Relaxed point defects in In2Se2S (I41/amd)

Each is one defect in a periodic cell, named by the atoms that it adds and removes. Nearby atoms may have rearranged, and its site needn't be the most stable one. Unless it was free, the lattice is the bulk crystal's, which may come from another functional.

One interstitial Ag atom (AgIn32S16Se32), relaxed in r2SCAN+rVV10 with the lattice free:
81
Lattice="7.9866 7.9866 0 8.0217 -8.0217 0 -12.0326 12.0325 -16.6291" pbc="T T T"
Se -5.916 6.011 -16.608
Se -2.111 6.01 -16.608
In -4.016 8.018 -16.599
Se -5.922 10.028 -16.604
Se -2.12 10.031 -16.607
In -4.023 12.026 -16.551
In 3.976 11.99 -16.599
Se -5.936 14.01 -16.583
Se -2.126 14.019 -16.583
In -4.039 16.003 -16.551
Se -5.942 17.998 -16.607
Se -2.14 18.001 -16.604
In -8.024 10.021 -15.059
In -0.02 10.004 -15.06
S -4.015 4.16 -14.02
S -4.011 7.861 -14.02
S -4.023 12.167 -13.978
S -4.039 15.862 -13.978
In -5.777 6.015 -13.847
In -2.25 6.006 -13.847
In -5.798 14.005 -13.815
In -2.264 14.024 -13.815
Se -0.015 4.204 -13.724
Se -0.015 7.788 -13.742
Se -0.025 12.22 -13.742
Se -0.025 15.804 -13.724
Se -1.809 5.998 -11.146
Se 1.775 5.998 -11.128
In -0.03 8.236 -11.055
In -0.01 11.771 -11.055
Se -1.815 14.009 -11.128
Se 1.769 14.009 -11.146
In 0.002 0.236 -11.023
In -0.007 3.763 -11.023
S -1.868 10.012 -10.892
S 1.827 9.996 -10.892
S -1.853 1.998 -10.85
S 1.848 2.002 -10.85
In -4.013 6.01 -9.81
In 3.991 5.993 -9.81
Se -0.002 0.097 -8.262
Se 4.015 0.091 -8.266
In 2.005 1.997 -8.271
Se -0.003 3.902 -8.262
Se 4.018 3.893 -8.263
Se -0.025 8.099 -8.287
Se 3.964 8.092 -8.263
In -2.009 10.011 -8.319
In 1.969 9.996 -8.319
In 5.977 9.989 -8.271
Se -0.016 11.908 -8.287
Se 3.966 11.895 -8.266
In -0.012 6.005 -6.754
In 7.994 5.981 -6.754
S 2.203 1.992 -5.683
S 5.892 1.989 -5.67
S 2.089 9.997 -5.67
S 5.778 9.994 -5.684
In 4.017 0.2 -5.522
In 4.02 3.779 -5.518
In 3.962 8.207 -5.518
In 3.965 11.785 -5.522
Se 2.209 -2.019 -5.411
Se 5.808 -2.003 -5.411
Se 2.191 6 -5.413
Se 5.79 5.986 -5.413
Ag 8.002 1.982 -4.12
Se 4 -3.811 -2.83
Se 4.016 -0.212 -2.83
Se 3.998 4.193 -2.828
Se 3.984 7.792 -2.828
In 6.22 -2.003 -2.719
In 9.799 -2 -2.723
In 6.205 5.964 -2.723
In 9.783 5.967 -2.719
S 8.012 -3.816 -2.557
S 8.008 -0.128 -2.571
S 7.995 4.092 -2.571
S 7.992 7.78 -2.557
In 4.003 1.99 -1.487
In 12.001 1.974 -1.487
